Relaxed structures from a DFT study of PF3 adsorbed on Ru/Si-terminated CsCl-type RuSi(110)

They can include metastable forms and reference structures, such as a clean host or a free molecule. Learned potentials proposed many of the starting structures, and made any amorphous part.

A slab (F3PRu32Si32), relaxed in rev-vdW-DF2 with the first 32 atoms held:
68
Lattice="10.1525 0 0 -3.3842 9.5719 0 0 0 22.5" pbc="T T F"
Ru 0.846 1.196 6
Si 3.384 1.196 6
Ru 5.922 1.196 6
Si 8.46 1.196 6
Si 0 3.59 6
Ru 2.538 3.59 6
Si 5.076 3.59 6
Ru 7.614 3.59 6
Ru -0.846 5.982 6
Si 1.692 5.982 6
Ru 4.23 5.982 6
Si 6.768 5.982 6
Si -1.692 8.375 6
Ru 0.846 8.375 6
Si 3.384 8.375 6
Ru 5.922 8.375 6
Si 0 0 8.072
Ru 2.538 0 8.072
Si 5.076 0 8.072
Ru 7.614 0 8.072
Ru -0.846 2.393 8.072
Si 1.692 2.393 8.072
Ru 4.23 2.393 8.072
Si 6.768 2.393 8.072
Si -1.692 4.786 8.072
Ru 0.846 4.786 8.072
Si 3.384 4.786 8.072
Ru 5.922 4.786 8.072
Ru -2.538 7.179 8.072
Si 0 7.179 8.072
Ru 2.538 7.179 8.072
Si 5.076 7.179 8.072
Ru 0.844 1.204 10.094
Ru 5.869 1.235 10.141
Ru 2.592 3.552 10.14
Ru 7.616 3.582 10.094
Ru -0.845 5.982 10.08
Ru 4.222 5.981 10.094
Ru 0.854 8.376 10.094
Ru 5.921 8.376 10.081
Si 3.366 1.172 10.179
Si 8.465 1.195 10.182
Si -0.007 3.59 10.182
Si 5.094 3.616 10.177
Si 1.689 5.987 10.182
Si 6.772 5.987 10.173
Si -1.695 8.372 10.173
Si 3.386 8.37 10.183
Ru 9.304 2.392 12.137
Ru 0.843 4.787 12.112
Ru 5.934 4.803 12.117
Ru -2.537 7.181 12.114
Ru 2.538 7.177 12.137
Ru -0.856 9.559 12.121
Ru 4.231 9.57 12.113
Si 1.668 2.389 12.232
Si 6.787 2.391 12.239
Si 3.376 4.804 12.238
Si 1.695 9.549 12.234
Ru 4.232 2.398 12.338
Si -1.68 4.797 12.287
Si -0.005 7.164 12.29
Si 5.082 7.195 12.287
Si 6.755 9.562 12.29
P 4.25 2.432 14.547
F 5.066 3.566 15.286
F 4.819 1.204 15.359
F 2.899 2.592 15.351

A slab (F3PRu32Si32), relaxed in rev-vdW-DF2 with the first 32 atoms held:
68
Lattice="10.1525 0 0 -3.3842 9.5719 0 0 0 22.5" pbc="T T F"
Ru 0.846 1.196 6
Si 3.384 1.196 6
Ru 5.922 1.196 6
Si 8.46 1.196 6
Si 0 3.59 6
Ru 2.538 3.59 6
Si 5.076 3.59 6
Ru 7.614 3.59 6
Ru -0.846 5.982 6
Si 1.692 5.982 6
Ru 4.23 5.982 6
Si 6.768 5.982 6
Si -1.692 8.375 6
Ru 0.846 8.375 6
Si 3.384 8.375 6
Ru 5.922 8.375 6
Si 0 0 8.072
Ru 2.538 0 8.072
Si 5.076 0 8.072
Ru 7.614 0 8.072
Ru -0.846 2.393 8.072
Si 1.692 2.393 8.072
Ru 4.23 2.393 8.072
Si 6.768 2.393 8.072
Si -1.692 4.786 8.072
Ru 0.846 4.786 8.072
Si 3.384 4.786 8.072
Ru 5.922 4.786 8.072
Ru -2.538 7.179 8.072
Si 0 7.179 8.072
Ru 2.538 7.179 8.072
Si 5.076 7.179 8.072
Ru 0.854 1.197 10.094
Ru 5.922 1.197 10.08
Ru 2.485 3.628 10.14
Ru 7.612 3.598 10.094
Ru -0.792 5.945 10.141
Ru 4.231 5.975 10.094
Ru 0.838 8.374 10.094
Ru 5.923 8.375 10.081
Si 3.386 1.191 10.183
Si 8.458 1.193 10.173
Si -0.018 3.564 10.179
Si 5.081 3.588 10.182
Si 1.71 6.008 10.178
Si 6.762 5.983 10.183
Si -1.695 8.38 10.182
Si 3.387 8.38 10.173
Ru 7.616 0.002 12.114
Ru 4.233 2.39 12.113
Ru 9.296 2.38 12.121
Ru 5.919 4.786 12.137
Ru 2.55 7.196 12.118
Ru 7.613 7.179 12.113
Ru -0.847 9.571 12.137
Si 1.697 2.371 12.234
Si 3.402 4.783 12.239
Si 8.437 4.781 12.232
Si -0.007 7.198 12.238
Si 5.082 0.015 12.287
Si 6.756 2.384 12.29
Ru 0.851 4.789 12.339
Si 5.089 7.19 12.287
Si 6.763 9.556 12.29
P 0.852 4.832 14.547
F -0.466 5.194 15.339
F 1.819 5.835 15.293
F 1.223 3.534 15.368

A slab (F3PRu32Si32), relaxed in rev-vdW-DF2 with the first 32 atoms held:
68
Lattice="10.1525 0 0 -3.3842 9.5719 0 0 0 22.5" pbc="T T F"
Ru 0.846 1.196 6
Si 3.384 1.196 6
Ru 5.922 1.196 6
Si 8.46 1.196 6
Si 0 3.59 6
Ru 2.538 3.59 6
Si 5.076 3.59 6
Ru 7.614 3.59 6
Ru -0.846 5.982 6
Si 1.692 5.982 6
Ru 4.23 5.982 6
Si 6.768 5.982 6
Si -1.692 8.375 6
Ru 0.846 8.375 6
Si 3.384 8.375 6
Ru 5.922 8.375 6
Si 0 0 8.072
Ru 2.538 0 8.072
Si 5.076 0 8.072
Ru 7.614 0 8.072
Ru -0.846 2.393 8.072
Si 1.692 2.393 8.072
Ru 4.23 2.393 8.072
Si 6.768 2.393 8.072
Si -1.692 4.786 8.072
Ru 0.846 4.786 8.072
Si 3.384 4.786 8.072
Ru 5.922 4.786 8.072
Ru -2.538 7.179 8.072
Si 0 7.179 8.072
Ru 2.538 7.179 8.072
Si 5.076 7.179 8.072
Ru 0.793 1.234 10.14
Ru 5.92 1.205 10.094
Ru 2.539 3.582 10.093
Ru 7.668 3.551 10.141
Ru -0.854 5.982 10.094
Ru 4.232 5.981 10.081
Ru 0.846 8.376 10.08
Ru 5.93 8.377 10.093
Si 3.389 1.196 10.182
Si 8.443 1.171 10.179
Si 0.018 3.615 10.178
Si 5.07 3.59 10.182
Si 1.695 5.986 10.173
Si 6.766 5.988 10.182
Si -1.69 8.371 10.182
Si 3.382 8.371 10.173
Ru 4.228 2.394 12.137
Ru 0.856 4.802 12.119
Ru 5.923 4.786 12.113
Ru -2.54 7.181 12.137
Ru 2.539 7.178 12.113
Ru -0.841 9.569 12.113
Ru 4.219 9.557 12.119
Si 1.711 2.392 12.237
Si 6.745 2.388 12.234
Si -1.695 4.809 12.235
Si -3.376 9.554 12.237
Ru -0.842 2.39 12.339
Si 3.398 4.796 12.288
Si 0.005 7.193 12.289
Si 5.071 7.163 12.288
Si 1.681 9.562 12.289
P 9.268 2.416 14.548
F 9.128 1.058 15.342
F 0.344 3.005 15.347
F 8.136 3.211 15.313
